Relaxed structures from a DFT study of Si substituting for Ni at the coincidence interface of NiAl(110) with O-terminated α-quartz SiO2(0001)

They can include metastable forms and reference structures, such as a clean host or a free molecule. Learned potentials proposed many of the starting structures, and made any amorphous part.

A periodic cell (Al64Ni63Si), relaxed in r2SCAN:
128
Lattice="11.455 0 0 0 11.455 0 0 0 11.455" pbc="T T T"
Ni 2.823 0 0
Ni 5.726 0 0.001
Ni 8.634 0 0.001
Ni 11.453 2.826 0
Ni 2.861 2.863 0.001
Ni 5.726 2.86 0.001
Ni 8.591 2.863 0.001
Ni 2.858 5.728 0.001
Ni 5.726 5.728 0.001
Ni 8.594 5.729 0.001
Ni 11.454 5.728 0.001
Ni 2.862 8.594 0.001
Ni 5.726 8.595 0.001
Ni 8.59 8.592 0
Ni 11.453 8.635 0.001
Si 11.45 11.453 0
Al 4.298 1.432 1.432
Al 7.155 1.433 1.432
Al 1.431 4.3 1.433
Al 4.296 4.298 1.43
Al 7.156 4.298 1.43
Al 10.021 4.3 1.433
Al 1.43 7.157 1.433
Al 4.296 7.158 1.43
Al 7.156 7.158 1.431
Al 10.022 7.157 1.433
Al 4.298 10.024 1.433
Al 7.154 10.023 1.433
Al 1.482 1.484 1.484
Al 9.969 1.487 1.487
Al 1.484 9.971 1.487
Al 9.966 9.968 1.488
Ni 11.453 0 2.825
Ni 2.861 0.002 2.864
Ni 5.726 0.001 2.86
Ni 8.591 0 2.865
Ni -0.001 2.863 2.864
Ni 2.887 2.889 2.89
Ni 5.726 2.868 2.868
Ni 8.564 2.89 2.891
Ni 2.866 5.728 2.868
Ni 5.726 5.728 2.86
Ni 8.586 5.728 2.869
Ni 11.454 5.728 2.86
Ni -0.001 8.593 2.865
Ni 2.888 8.566 2.89
Ni 5.725 8.588 2.868
Ni 8.563 8.566 2.893
Al 1.43 1.432 4.3
Al 4.297 1.43 4.299
Al 7.155 1.43 4.299
Al 10.022 1.432 4.301
Al 1.429 4.298 4.299
Al 4.301 4.303 4.303
Al 7.15 4.303 4.304
Al 10.024 4.298 4.299
Al 1.428 7.158 4.298
Al 4.301 7.152 4.303
Al 7.15 7.152 4.304
Al 10.024 7.158 4.299
Al 1.431 10.024 4.3
Al 4.296 10.026 4.298
Al 7.155 10.026 4.299
Al 10.021 10.023 4.301
Ni 2.858 0.001 5.728
Ni 5.726 0.001 5.728
Ni 8.594 0.001 5.729
Ni 11.454 0 5.728
Ni 2.866 2.867 5.728
Ni 5.726 2.86 5.728
Ni 8.586 2.868 5.729
Ni 11.454 2.86 5.728
Ni -0.001 5.728 5.728
Ni 2.858 5.728 5.728
Ni 5.725 5.727 5.728
Ni 8.594 5.727 5.728
Ni -0.001 8.596 5.728
Ni 2.866 8.588 5.728
Ni 5.726 8.596 5.728
Ni 8.586 8.588 5.729
Al 1.43 1.433 7.156
Al 4.297 1.43 7.158
Al 7.155 1.43 7.158
Al 10.022 1.432 7.156
Al 1.429 4.298 7.158
Al 4.301 4.302 7.153
Al 7.15 4.303 7.153
Al 10.024 4.298 7.158
Al 1.428 7.158 7.158
Al 4.301 7.152 7.153
Al 7.15 7.152 7.152
Al 10.024 7.157 7.157
Al 1.43 10.024 7.156
Al 4.297 10.026 7.158
Al 7.155 10.025 7.158
Al 10.022 10.024 7.156
Ni 2.862 0.001 8.593
Ni 5.727 0 8.597
Ni 8.591 0 8.592
Ni 11.454 0 8.634
Ni 2.888 2.889 8.566
Ni 5.727 2.868 8.589
Ni 8.564 2.89 8.566
Ni 11.453 2.864 8.592
Ni -0.001 5.728 8.596
Ni 2.866 5.728 8.588
Ni 5.726 5.728 8.596
Ni 8.586 5.728 8.588
Ni 2.889 8.566 8.565
Ni 5.726 8.588 8.588
Ni 8.563 8.565 8.564
Ni 11.454 8.592 8.591
Al 4.298 1.433 10.024
Al 7.155 1.432 10.024
Al 1.484 1.486 9.971
Al 9.968 1.487 9.97
Al 1.431 4.3 10.024
Al 4.296 4.298 10.026
Al 7.156 4.298 10.027
Al 10.021 4.3 10.024
Al 1.431 7.157 10.024
Al 4.296 7.158 10.026
Al 7.156 7.157 10.026
Al 10.022 7.156 10.024
Al 1.485 9.969 9.969
Al 4.298 10.023 10.024
Al 7.154 10.024 10.024
Al 9.966 9.969 9.968

A periodic cell (Al92Ni91O96Si41), relaxed in r2SCAN with the first 54 atoms held:
320
Lattice="8.5906 0 0 0 20.2483 0 -0.2055 -1.1179 22.9978" pbc="T T T"
Al 0.323 1.729 0.011
Al 5.979 9.548 0.025
Al 0.394 13.598 -0.001
Ni 4.376 11.595 0.145
Ni 4.623 15.631 0.084
Ni 7.573 15.771 0.084
Al 6.074 5.73 0.183
Ni 1.766 19.882 0.2
Ni 4.412 19.917 0.238
Ni 7.407 20.069 0.189
Ni 7.306 3.6 0.286
Ni 2.131 4.267 0.263
Ni 1.568 7.398 0.301
Ni 7.726 11.599 0.334
Ni 4.506 3.777 0.377
Ni 7.671 7.635 0.387
Ni 3.167 9.546 0.438
Ni 1.755 11.624 0.533
O 2.204 10.683 20.132
Si 1.721 12.199 20.113
Si 6.151 -0.818 20.418
Si 1.805 7.101 20.401
Si 5.924 9.851 20.381
Si 6.051 14.707 20.443
Si 1.688 17.089 20.406
Si 5.831 4.633 20.533
Si 1.35 2.234 20.606
O 5.475 0.411 21.19
O 1.165 8.38 21.202
O 6.087 8.532 21.294
O 2.344 15.921 21.348
O 1.01 3.581 21.419
O 5.422 11.062 21.354
O 6.557 13.489 21.383
O 5.229 15.69 21.448
O 6.41 18.176 21.432
O 2.326 6.003 21.451
Al 2.36 9.73 21.535
O 0.728 17.831 21.503
O 6.87 3.853 21.569
O 1.46 12.817 21.64
O 1.416 0.973 21.668
O 4.889 5.296 21.715
Al -0.101 4.444 22.546
Al 3.287 5 22.596
Al 5.874 12.322 22.563
Al 5.809 16.915 22.613
Al 5.644 0.659 22.918
Al 0.334 8.46 22.94
Al 3.006 16.685 22.894
Al 0.069 16.781 22.876
Al 2.833 0.674 22.972
Al 2.891 12.56 22.989
Ni 1.487 14.754 22.977
Ni 4.696 13.737 1.828
Ni 4.657 17.795 1.837
Ni 7.375 17.818 1.772
Ni 7.424 13.741 1.923
Al 3.173 15.75 1.943
Ni 1.735 17.773 1.904
Ni 7.421 1.655 2.001
Al 0.362 3.662 2.027
Al 0.326 15.741 1.971
Al 6.056 15.766 1.982
Al 0.269 19.826 2.04
Ni 1.721 1.564 2.054
Ni 4.564 1.614 2.064
Ni 4.495 5.677 2.067
Ni 7.555 5.66 2.066
Al 3.196 7.741 2.057
Al 6.006 7.655 2.084
Ni 7.478 9.668 2.057
Al 6.045 11.716 2.067
Ni 1.755 13.712 2.096
Al 3.122 19.818 2.117
Al 6.001 19.867 2.054
Al 3.114 3.601 2.246
Al 6.001 3.67 2.198
Ni 1.764 5.708 2.181
Ni 4.72 9.716 2.189
Al 3.266 11.697 2.25
Al 0.37 7.709 2.266
Ni 1.69 9.729 2.314
Al 0.282 11.726 2.317
Al 0.275 17.779 3.923
Al 3.175 17.782 3.944
Al 6.028 13.762 4.048
Ni 1.748 15.759 3.963
Ni 4.609 15.783 3.986
Ni 7.46 15.764 4.006
Al 6.035 17.799 3.958
Ni 4.592 19.816 4.049
Ni 7.46 19.819 4.049
Al 0.281 1.606 4.071
Al 3.137 1.596 4.12
Al 6.032 1.61 4.089
Ni 7.495 3.632 4.102
Al 0.315 5.66 4.141
Al 6.032 5.65 4.106
Ni 4.606 7.663 4.082
Ni 7.439 7.661 4.108
Al 0.295 13.762 4.114
Al 3.208 13.758 4.084
Ni 1.686 19.823 4.067
Ni 1.68 3.63 4.169
Ni 4.587 3.628 4.159
Al 3.16 5.66 4.163
Ni 1.795 7.698 4.17
Al 0.282 9.714 4.217
Al 3.211 9.709 4.201
Al 6.063 9.7 4.162
Ni 1.768 11.726 4.239
Ni 4.658 11.724 4.21
Ni 7.42 11.756 4.213
Ni 1.72 17.815 5.915
Al 6.021 15.788 6.029
Ni 4.551 17.825 5.988
Ni 7.504 17.779 5.975
Al 6.039 19.838 6.039
Ni 4.603 1.644 6.104
Ni 7.484 1.614 6.138
Ni 7.488 5.67 6.14
Al 6.027 7.674 6.132
Ni 4.596 13.777 6.144
Al 0.353 15.771 6.062
Al 3.138 15.782 6.056
Al 0.285 19.826 6.095
Al 3.134 19.846 6.07
Ni 1.674 1.606 6.152
Al 3.117 3.638 6.156
Al 6.065 3.635 6.159
Al 0.304 3.654 6.199
Ni 4.604 5.631 6.153
Ni 1.712 5.695 6.176
Al 0.305 7.704 6.159
Al 3.195 7.689 6.157
Ni 1.74 9.738 6.22
Ni 4.629 9.709 6.223
Ni 7.458 9.717 6.181
Al 0.289 11.75 6.247
Al 3.199 11.741 6.219
Al 6.045 11.757 6.232
Ni 1.754 13.739 6.164
Ni 7.465 13.782 6.173
Al 6.016 17.829 7.904
Ni 7.515 15.813 8.047
Al 0.344 17.803 7.997
Al 3.109 17.826 7.993
Ni 4.596 19.828 8.012
Al 3.141 1.603 8.072
Al 6.042 1.58 8.097
Ni 4.537 3.633 8.123
Al 3.153 5.667 8.143
Al 6.081 5.654 8.105
Ni 1.782 7.712 8.133
Ni 7.434 7.707 8.128
Ni 4.539 15.799 8.082
Ni 7.452 19.832 8.112
Ni 1.694 -0.394 8.175
Al 0.286 1.606 8.202
Ni 7.549 3.643 8.243
Al 0.28 5.716 8.225
Ni 4.601 7.683 8.159
Al 0.281 9.722 8.205
Al 3.18 9.707 8.198
Al 6.064 9.725 8.175
Al 0.328 13.776 8.192
Al 3.209 13.752 8.201
Al 5.963 13.788 8.174
Ni 1.72 3.655 8.292
Ni 4.62 11.718 8.272
Ni 1.783 11.76 8.263
Ni 1.79 15.744 8.294
Ni 7.396 11.801 8.355
Ni 4.647 17.687 9.805
Ni 7.363 17.801 9.794
Ni 4.577 1.64 9.936
Si 6.072 15.814 9.88
Ni 1.816 1.615 10.03
Ni 1.765 5.677 10.027
Ni 4.663 5.727 9.96
Ni 4.671 9.68 10.03
Ni 7.367 13.892 9.984
Ni 1.702 17.887 9.997
Ni 7.373 1.669 10.071
Al 5.975 3.638 10.053
Ni 7.395 5.626 10.142
Ni 0.312 7.659 10.057
Ni 7.437 9.644 10.101
Ni 1.71 9.73 10.058
Ni 1.78 13.692 10.102
Al 3.31 -0.452 10.156
Ni 5.925 -0.466 10.177
Al 6.081 7.693 10.227
Al 0.294 11.787 10.318
Al 0.291 15.922 10.28
Al 0.083 -0.388 10.351
Al 3.134 7.7 10.416
Al 3.231 11.644 10.353
Al 3.175 15.88 10.412
Al 3.244 3.696 10.478
Al 0.384 3.605 10.6
Al 6.015 11.806 10.575
O 4.518 12.374 11.635
O 7.629 11.317 11.685
O 3.112 14.58 11.68
Al 6.034 17.919 11.793
Al 5.58 1.023 11.998
O 0.108 15.376 11.955
Al 0.928 8.021 12.21
Al 1.371 18.426 12.247
O 0.242 -0.41 12.293
O 3.638 4.13 12.256
O 0.641 4.181 12.307
Al 5.26 5.38 12.283
O 7.067 5.584 12.298
O 2.755 7.953 12.292
O 4.542 17.29 12.51
O 7.097 1.507 12.721
Si 3.901 13.538 12.665
O 7.197 17.406 12.96
O 2.731 19.195 13.001
O 4.443 1.698 13.123
O 0.452 9.426 13.083
Si 8.344 5.177 13.18
O 4.976 6.835 13.153
Si 8.134 10.727 13.166
Si 8.172 16.183 13.22
Si 8.252 0.66 13.41
Si 4.011 3.156 13.509
Si 3.815 7.818 13.541
O 5.074 14.302 13.498
Si 3.955 18.341 13.559
O 0.621 6.6 13.691
O 2.917 12.733 13.708
O 0.971 17.158 13.675
O 0.379 11.953 13.83
O 5.213 19.361 13.849
O 5.296 4.164 13.939
O 0.807 1.654 13.957
O 4.406 9.256 13.993
O 6.786 10.391 13.968
O 7.539 15.143 14.295
O 7.792 4.585 14.601
O 7.637 -0.192 14.665
O 2.932 3.082 14.701
Si 1.738 12.165 14.693
O 2.979 7.169 14.765
Si 6.073 14.583 14.759
Si 5.703 9.643 14.881
O 3.38 17.548 14.867
Si 1.808 17.292 15.131
Si 6.157 -0.622 15.153
Si 1.742 2.088 15.19
Si 6.314 4.391 15.224
Si 1.449 6.929 15.161
O 2.032 10.748 15.445
O 6.227 13.173 15.528
O 6.296 8.303 15.581
O 0.938 8.301 15.842
O 5.478 15.685 15.788
O 1.52 15.878 15.774
O 2.265 0.726 15.868
O 1.485 13.253 15.858
O 5.457 0.564 15.984
O 5.835 5.702 16.018
O 5.288 10.703 16.015
O 6.179 18.271 15.996
O 1.213 18.51 15.986
O 6.221 3.088 16.137
O 1.396 5.646 16.119
O 0.973 2.976 16.308
Si 1.547 9.655 16.552
Si 5.731 12.116 16.648
Si 6.059 7.159 16.696
Si 1.536 14.592 16.736
Si 1.745 -0.455 16.834
Si 5.784 16.923 16.788
Si 5.687 1.809 16.969
Si 1.238 4.358 17.098
O 2.835 9.252 17.433
O 4.406 12.627 17.404
O 0.371 10.25 17.491
O 7.393 7.051 17.615
O 4.769 7.495 17.596
O 2.897 14.715 17.596
O 0.497 0.059 17.704
O 4.275 2.185 17.66
O 6.942 11.928 17.678
O 0.212 14.656 17.66
O 7.1 16.649 17.683
O 4.45 17.141 17.686
O 3.018 19.369 17.712
O 6.796 1.409 18.048
O 2.584 4.208 18.019
O -0.109 4.628 17.962
Si 3.867 8.541 18.443
Si 3.852 13.725 18.437
Si 8.056 11.128 18.512
Si 8.169 15.841 18.564
Si 3.89 18.356 18.608
Si 7.954 5.982 18.686
Si 8.069 0.731 18.751
Si 3.608 3.166 18.752
O 0.83 16.725 19.084
O 4.814 9.602 19.203
O 0.365 12.267 19.245
O 5.122 14.409 19.153
O 5.212 19.07 19.157
O 0.65 6.569 19.43
O 0.206 1.941 19.526
O 4.85 3.889 19.506
O 3.05 7.686 19.555
O 7.328 10.204 19.622
O 2.92 13.108 19.578
O 6.744 5.652 19.701
O 7.597 -0.404 19.79
O 2.777 2.328 19.85
O 2.96 17.92 19.85
O 7.429 15.333 19.89

A periodic cell (Al92Ni91O96Si41), relaxed in r2SCAN with the first 54 atoms held:
320
Lattice="8.5906 0 0 0 20.2483 0 -0.2055 -1.1179 22.9978" pbc="T T T"
Al 0.323 1.729 0.011
Al 5.979 9.548 0.025
Al 0.394 13.598 -0.001
Ni 4.376 11.595 0.145
Ni 4.623 15.631 0.084
Ni 7.573 15.771 0.084
Al 6.074 5.73 0.183
Ni 1.766 19.882 0.2
Ni 4.412 19.917 0.238
Ni 7.407 20.069 0.189
Ni 7.306 3.6 0.286
Ni 2.131 4.267 0.263
Ni 1.568 7.398 0.301
Ni 7.726 11.599 0.334
Ni 4.506 3.777 0.377
Ni 7.671 7.635 0.387
Ni 3.167 9.546 0.438
Ni 1.755 11.624 0.533
O 2.204 10.683 20.132
Si 1.721 12.199 20.113
Si 6.151 -0.818 20.418
Si 1.805 7.101 20.401
Si 5.924 9.851 20.381
Si 6.051 14.707 20.443
Si 1.688 17.089 20.406
Si 5.831 4.633 20.533
Si 1.35 2.234 20.606
O 5.475 0.411 21.19
O 1.165 8.38 21.202
O 6.087 8.532 21.294
O 2.344 15.921 21.348
O 1.01 3.581 21.419
O 5.422 11.062 21.354
O 6.557 13.489 21.383
O 5.229 15.69 21.448
O 6.41 18.176 21.432
O 2.326 6.003 21.451
Al 2.36 9.73 21.535
O 0.728 17.831 21.503
O 6.87 3.853 21.569
O 1.46 12.817 21.64
O 1.416 0.973 21.668
O 4.889 5.296 21.715
Al -0.101 4.444 22.546
Al 3.287 5 22.596
Al 5.874 12.322 22.563
Al 5.809 16.915 22.613
Al 5.644 0.659 22.918
Al 0.334 8.46 22.94
Al 3.006 16.685 22.894
Al 0.069 16.781 22.876
Al 2.833 0.674 22.972
Al 2.891 12.56 22.989
Ni 1.487 14.754 22.977
Ni 4.696 13.732 1.83
Ni 4.662 17.791 1.836
Ni 7.375 17.812 1.773
Ni 7.426 13.737 1.919
Al 3.174 15.746 1.942
Ni 1.736 17.77 1.905
Ni 7.423 1.65 2.009
Al 0.363 3.654 2.035
Al 0.327 15.736 1.969
Al 6.058 15.76 1.977
Al 0.268 19.822 2.047
Ni 1.72 1.556 2.066
Ni 4.567 1.607 2.078
Ni 4.495 5.672 2.062
Ni 7.555 5.651 2.066
Al 6.008 7.649 2.083
Al 3.198 7.735 2.051
Ni 7.48 9.663 2.058
Al 6.047 11.71 2.065
Ni 1.757 13.709 2.095
Al 3.125 19.813 2.124
Al 6.003 19.863 2.063
Al 6.001 3.658 2.203
Ni 1.768 5.702 2.18
Ni 4.721 9.71 2.19
Al 3.266 11.689 2.25
Al 3.115 3.59 2.251
Al 0.371 7.698 2.266
Ni 1.691 9.721 2.309
Al 0.285 11.718 2.318
Al 0.27 17.768 3.92
Al 3.188 17.771 3.942
Al 6.032 13.749 4.048
Ni 1.753 15.748 3.955
Ni 4.621 15.769 3.981
Ni 7.455 15.754 4.001
Al 6.037 17.789 3.964
Al 0.281 1.59 4.095
Al 3.14 1.58 4.141
Al 6.037 1.594 4.114
Ni 7.494 3.618 4.115
Al 0.319 5.644 4.138
Al 6.031 5.636 4.102
Ni 7.44 7.647 4.107
Ni 4.606 7.653 4.072
Al 3.217 13.744 4.081
Al 0.297 13.752 4.109
Ni 1.688 19.806 4.077
Ni 4.599 19.805 4.066
Ni 7.458 19.808 4.068
Ni 1.684 3.611 4.182
Ni 4.591 3.609 4.17
Al 3.166 5.642 4.161
Ni 1.803 7.682 4.163
Al 0.288 9.697 4.213
Al 3.213 9.695 4.197
Al 6.067 9.686 4.159
Ni 1.774 11.713 4.242
Ni 4.666 11.714 4.209
Ni 7.421 11.745 4.217
Ni 1.723 17.794 5.886
Al 0.357 15.747 6.042
Al 3.139 15.757 6.035
Al 6.032 15.761 6.048
Ni 4.572 17.797 6
Ni 7.49 17.76 5.984
Ni 4.606 1.612 6.147
Ni 4.609 5.613 6.146
Ni 7.483 5.646 6.126
Al 6.04 7.648 6.13
Al 0.309 7.678 6.149
Al 0.295 19.81 6.116
Al 3.137 19.824 6.084
Al 6.033 19.811 6.082
Ni 1.683 1.584 6.189
Ni 7.482 1.581 6.184
Al 0.303 3.618 6.209
Al 3.126 3.615 6.176
Al 6.065 3.603 6.179
Ni 1.724 5.671 6.167
Al 3.19 7.665 6.155
Ni 1.75 9.709 6.216
Ni 4.637 9.675 6.212
Ni 7.46 9.689 6.175
Al 0.294 11.732 6.232
Al 3.212 11.713 6.216
Al 6.049 11.738 6.244
Ni 1.769 13.714 6.153
Ni 4.613 13.745 6.158
Ni 7.462 13.752 6.17
Ni 4.488 15.794 8.032
Ni 7.589 15.765 8.025
Al 0.357 17.777 7.957
Al 3.082 17.799 7.959
Al 6.034 17.764 7.965
Al 3.154 1.585 8.115
Al 3.155 5.648 8.15
Al 6.081 5.622 8.097
Ni 4.611 7.649 8.119
Ni 4.552 19.788 8.059
Ni 7.468 19.796 8.134
Al 6.039 1.533 8.16
Ni 4.542 3.61 8.156
Al 0.292 5.634 8.154
Ni 1.741 7.693 8.18
Ni 7.48 7.66 8.181
Al 0.287 9.748 8.159
Al 3.188 9.676 8.193
Al 6.073 9.692 8.166
Al 0.362 13.73 8.159
Al 3.219 13.727 8.201
Al 5.964 13.832 8.238
Ni 1.723 19.841 8.23
Al 0.285 1.581 8.25
Ni 1.727 3.631 8.326
Ni 7.546 3.606 8.279
Ni 1.802 11.733 8.258
Ni 4.63 11.698 8.267
Ni 1.781 15.707 8.286
Ni 7.387 11.772 8.361
Ni 6.078 15.84 9.847
Ni 4.553 17.754 9.764
Ni 7.473 17.83 9.795
Ni 7.494 13.81 9.948
Ni 4.566 1.585 10.006
Ni 1.714 5.719 10.015
Ni 4.676 5.687 9.961
Ni 1.677 9.665 10.04
Ni 4.682 9.672 10.015
Ni 1.681 17.81 9.956
Ni 1.839 1.59 10.067
Al 5.98 3.617 10.083
Ni 7.451 5.687 10.107
Si 0.313 7.631 10.054
Ni 7.495 9.539 10.081
Ni 1.794 13.65 10.111
Ni 7.366 1.649 10.154
Al 5.986 7.677 10.197
Ni 5.923 19.729 10.176
Al 0.126 -0.386 10.342
Al 0.301 11.748 10.325
Al 0.243 15.863 10.315
Al 3.3 -0.501 10.428
Al 3.227 7.686 10.402
Al 3.248 11.611 10.351
Al 3.287 15.816 10.353
Al 3.246 3.678 10.489
Al 0.387 3.595 10.597
Al 6.042 11.721 10.578
O 4.57 12.352 11.627
O 7.627 11.31 11.711
O 3.155 14.544 11.654
Al 6.009 17.515 11.662
O 0.191 15.341 12.022
Al 5.537 0.881 12.099
Al 1.366 18.367 12.178
O 0.318 -0.424 12.313
O 3.611 4.148 12.264
O 0.635 4.186 12.309
Al 5.271 5.398 12.275
O 7.081 5.627 12.293
O 2.775 7.942 12.298
Al 0.979 8.014 12.341
O 2.912 19.208 12.546
Si 3.949 13.517 12.649
O 7.108 1.445 12.653
O 4.615 17.174 12.689
O 7.233 17.382 12.897
O 0.454 9.441 13.114
O 4.446 1.725 13.154
Si 8.342 5.184 13.177
O 4.992 6.836 13.181
Si 8.143 10.751 13.19
Si 8.21 16.184 13.238
Si 8.282 0.655 13.384
Si 4.026 18.433 13.438
Si 4.003 3.183 13.513
O 5.134 14.283 13.473
Si 3.839 7.828 13.552
O 0.639 6.617 13.703
O 2.964 12.723 13.706
O 0.994 17.236 13.68
O 5.242 19.52 13.728
O 0.409 11.975 13.829
O 0.798 1.692 13.934
O 5.297 4.185 13.934
O 4.423 9.271 13.993
O 6.809 10.416 14.012
O 7.565 15.185 14.349
O 7.792 4.606 14.602
O 7.659 -0.169 14.656
O 2.927 3.096 14.712
Si 1.769 12.189 14.69
O 2.988 7.196 14.778
Si 6.088 14.597 14.762
O 3.301 17.934 14.805
Si 5.708 9.663 14.899
Si 6.163 -0.586 15.095
Si 1.822 17.388 15.133
Si 1.733 2.099 15.181
Si 6.311 4.406 15.222
Si 1.465 6.941 15.189
O 2.038 10.773 15.459
O 6.243 13.193 15.542
O 6.295 8.318 15.595
O 1.727 15.913 15.693
O 2.225 0.7 15.82
O 1.522 13.302 15.835
O 5.443 15.693 15.773
O 0.943 8.315 15.854
O 6.131 18.26 15.852
O 5.47 0.564 15.98
O 5.834 5.71 16.026
O 5.278 10.724 16.026
O 6.221 3.092 16.121
O 1.405 5.649 16.125
O 1.152 18.486 16.089
O 0.973 2.975 16.314
Si 1.547 9.678 16.561
Si 6.056 7.168 16.704
Si 5.724 12.139 16.655
Si 1.575 14.656 16.694
Si 5.754 16.96 16.737
Si 1.711 -0.432 16.854
Si 5.676 1.822 16.96
Si 1.236 4.359 17.104
O 2.831 9.267 17.442
O 4.391 12.662 17.387
O 0.36 10.27 17.486
O 0.2 14.783 17.535
O 4.255 2.202 17.632
O 7.39 7.061 17.621
O 4.76 7.5 17.595
O 2.876 14.745 17.64
O 4.405 17.216 17.604
O 0.464 0.126 17.689
O 6.924 11.945 17.698
O 7.054 16.727 17.672
O 2.984 -0.808 17.754
O 2.577 4.217 18.029
O -0.118 4.634 17.954
O 6.761 1.439 18.07
Si 3.864 8.548 18.447
Si 3.841 13.738 18.447
Si 8.05 11.143 18.516
Si 8.143 15.895 18.523
Si 3.873 18.39 18.596
Si 3.604 3.168 18.749
Si 7.951 5.986 18.688
Si 8.042 0.762 18.761
O 0.805 16.751 19.087
O 4.818 9.604 19.2
O 0.371 12.285 19.234
O 5.109 14.419 19.159
O 5.211 19.066 19.155
O 0.652 6.567 19.428
O 0.185 1.961 19.541
O 4.85 3.884 19.505
O 3.049 7.688 19.554
O 7.331 10.212 19.626
O 2.929 13.098 19.586
O 6.74 5.654 19.697
O 7.591 -0.397 19.781
O 2.77 2.319 19.836
O 7.418 15.314 19.831
O 2.962 17.906 19.832
